Relaxed point defects in Ca3BPO3 (P63/mmc)

Each is one defect in a periodic cell, named by the atoms that it adds and removes. Nearby atoms may have rearranged, and its site needn't be the most stable one. Unless it was free, the lattice is the bulk crystal's, which may come from another functional.

N in place of one O atom (B8Ca24NO23P8, charge -1), relaxed in r2SCAN:
64
Lattice="10.1042 0 0 5.0521 8.7505 0 0 0 11.8693" pbc="T T T"
Ca 2.513 1.465 1.227
Ca 7.587 1.462 1.225
Ca 5.046 5.806 1.23
Ca 10.104 5.79 1.256
Ca 10.1 0.02 2.969
O 11.28 2.147 2.965
O 3.865 2.23 2.964
O 6.229 2.227 2.964
O 8.923 2.152 2.964
B 5.048 2.918 2.964
B 10.103 2.91 2.964
O 5.049 4.28 2.962
N 10.103 4.294 2.962
Ca 7.671 4.355 2.97
Ca 12.531 4.357 2.961
O 6.39 6.611 2.964
O 13.809 6.607 2.965
O 8.758 6.658 2.965
O 11.441 6.661 2.964
B 7.565 7.308 2.964
B 12.636 7.307 2.964
O 7.556 8.672 2.964
Ca 10.098 8.744 2.964
O 12.647 8.672 2.964
Ca 2.512 1.465 4.703
Ca 7.587 1.467 4.702
Ca 5.049 5.806 4.696
Ca 10.1 5.793 4.676
P 5.052 0.018 5.945
P 2.556 4.374 5.961
P 7.546 4.374 5.963
P 5.05 8.74 5.954
Ca 5.056 2.92 7.138
Ca 10.105 2.922 7.137
Ca 7.579 7.289 7.139
Ca 12.634 7.291 7.139
Ca 0.002 0.001 8.897
Ca 5.056 0.01 8.902
O 2.529 0.094 8.9
O 7.582 0.094 8.9
B 2.53 1.462 8.9
B 7.58 1.462 8.899
O 1.345 2.146 8.9
O 3.714 2.145 8.899
O 6.396 2.147 8.899
O 8.765 2.146 8.9
Ca 2.536 4.376 8.907
Ca 7.574 4.376 8.892
O 5.056 4.468 8.899
O 10.107 4.47 8.9
B 5.055 5.835 8.899
B 10.107 5.837 8.9
O 3.871 6.521 8.899
O 6.239 6.52 8.9
O 8.923 6.522 8.9
O 11.291 6.522 8.899
Ca 5.053 2.923 10.659
Ca 10.106 2.926 10.663
Ca 7.577 7.293 10.662
Ca 12.634 7.291 10.66
P 2.556 4.372 11.841
P 7.547 4.372 11.841
P 5.052 8.742 11.846
P 5.05 0.018 11.853

N in place of one O atom (B8Ca24NO23P8, charge +1, atomic moments summing to 1.1 μB), relaxed in r2SCAN:
64
Lattice="10.1042 0 0 5.0521 8.7505 0 0 0 11.8693" pbc="T T T"
P 2.528 4.381 0.009
P 7.573 4.38 0.005
Ca 2.527 1.446 1.21
Ca 7.574 1.443 1.21
Ca 5.049 5.841 1.202
Ca 10.102 5.869 1.201
Ca 5.049 0.002 2.96
O 3.867 2.23 2.965
O 6.237 2.231 2.967
O 8.915 2.171 2.962
O 11.293 2.168 2.966
B 5.052 2.91 2.966
B 10.106 2.851 2.963
O 5.051 4.281 2.964
N 10.092 4.259 2.962
Ca 2.573 4.371 2.963
Ca 7.53 4.377 2.963
O 6.389 6.6 2.965
O 8.757 6.609 2.966
O 11.442 6.602 2.969
O 13.811 6.597 2.966
B 7.574 7.287 2.964
B 12.626 7.283 2.967
O 12.623 8.648 2.964
Ca 5.054 8.728 2.965
O 7.576 8.652 2.962
Ca 2.526 1.441 4.722
Ca 7.581 1.444 4.721
Ca 5.05 5.841 4.729
Ca 10.095 5.866 4.729
P 5.052 0.012 5.931
P 10.103 -0.001 5.936
P 2.529 4.379 5.932
P 7.575 4.38 5.928
Ca 5.057 2.912 7.147
Ca 10.106 2.919 7.138
Ca 7.576 7.305 7.147
Ca 12.633 7.307 7.147
Ca 5.053 0.005 8.905
Ca 10.105 0.005 8.896
O 2.524 0.1 8.899
O 7.583 0.101 8.899
B 2.526 1.468 8.898
B 7.585 1.468 8.898
O 1.342 2.153 8.897
O 3.71 2.151 8.896
O 6.401 2.152 8.898
O 8.768 2.153 8.896
Ca 7.577 4.384 8.9
Ca 12.633 4.383 8.898
O 5.052 4.472 8.902
O 10.106 4.472 8.9
B 5.053 5.84 8.901
B 10.106 5.84 8.9
O 3.867 6.521 8.899
O 6.239 6.523 8.901
O 8.92 6.523 8.898
O 11.29 6.524 8.9
Ca 5.053 2.91 10.65
Ca 10.105 2.917 10.659
Ca 7.58 7.305 10.651
Ca 12.631 7.306 10.651
P 5.052 0.015 11.866
P 5.051 8.746 11.866

N in place of one O atom (B8Ca24NO23P8, atomic moments summing to 0.7 μB), relaxed in r2SCAN:
64
Lattice="10.1042 0 0 5.0521 8.7505 0 0 0 11.8693" pbc="T T T"
Ca 2.529 1.452 1.209
Ca 7.571 1.454 1.209
Ca 5.053 5.836 1.194
Ca 10.103 5.854 1.201
O 3.865 2.23 2.966
O 6.234 2.23 2.967
O 8.914 2.172 2.963
O 11.294 2.171 2.967
B 5.049 2.909 2.966
B 10.106 2.854 2.963
O 5.048 4.279 2.964
N 10.091 4.258 2.96
Ca 2.566 4.371 2.956
Ca 7.536 4.378 2.969
O 6.387 6.601 2.966
O 8.755 6.61 2.966
O 11.444 6.603 2.966
O 13.813 6.597 2.963
B 7.571 7.288 2.966
B 12.628 7.283 2.964
O 12.625 8.649 2.964
Ca 5.051 8.727 2.973
O 7.571 8.653 2.964
Ca 10.099 8.743 2.962
Ca 2.525 1.451 4.723
Ca 7.577 1.452 4.721
Ca 5.049 5.839 4.735
Ca 10.096 5.852 4.729
P -0.001 -0.001 5.943
P 5.051 0.013 5.935
P 2.535 4.379 5.932
P 7.562 4.379 5.938
Ca 5.057 2.918 7.141
Ca 10.105 2.923 7.139
Ca 7.582 7.296 7.146
Ca 12.631 7.3 7.148
Ca 5.055 0.008 8.905
Ca 10.106 0.009 8.891
O 2.525 0.101 8.899
O 7.585 0.101 8.901
B 2.528 1.468 8.898
B 7.583 1.469 8.901
O 1.343 2.152 8.899
O 3.712 2.151 8.898
O 6.399 2.152 8.9
O 8.767 2.152 8.901
Ca 2.53 4.381 8.89
Ca 7.579 4.382 8.903
O 5.055 4.472 8.9
O 10.108 4.472 8.9
B 5.055 5.839 8.899
B 10.108 5.84 8.9
O 3.871 6.523 8.898
O 6.239 6.524 8.901
O 8.924 6.524 8.899
O 11.292 6.523 8.899
Ca 5.054 2.917 10.657
Ca 10.103 2.927 10.661
Ca 7.582 7.297 10.653
Ca 12.626 7.3 10.653
P 0 0.001 11.857
P 5.05 0.013 11.866
P 2.54 4.379 11.863
P 7.565 4.38 11.867
